Relaxed crystal structures

LiTcN2 (P63/mmc), relaxed in r2SCAN:
{"group": "P6_3/mmc", "cell": {"a": 2.793, "c": 10.675}, "sites": [["Tc", "2c", "1/3", "2/3", 0.25], ["Li", "2a", 0, 0, 0], ["N", "4f", "1/3", "2/3", 0.6328]]}

LiMnN2 (P63/mmc), relaxed in r2SCAN:
{"group": "P6_3/mmc", "cell": {"a": 2.649, "c": 10.401}, "sites": [["Mn", "2c", "1/3", "2/3", 0.25], ["Li", "2a", 0, 0, 0], ["N", "4f", "1/3", "2/3", 0.6385]]}

LiTcN2 (P63/mmc), relaxed in r2SCAN:
{"group": "P6_3/mmc", "cell": {"a": 2.785, "c": 10.857}, "sites": [["Tc", "2b", 0, 0, 0.25], ["Li", "2a", 0, 0, 0], ["N", "4f", "1/3", "2/3", 0.6343]]}

LiTcN2 (I-42d), relaxed in r2SCAN:
{"group": "I-42d", "cell": {"a": 4.605, "c": 9.087}, "sites": [["Tc", "4a", 0, 0, 0], ["Li", "4b", 0, 0, 0.5], ["N", "8d", 0.2048, 0.25, 0.125]]}
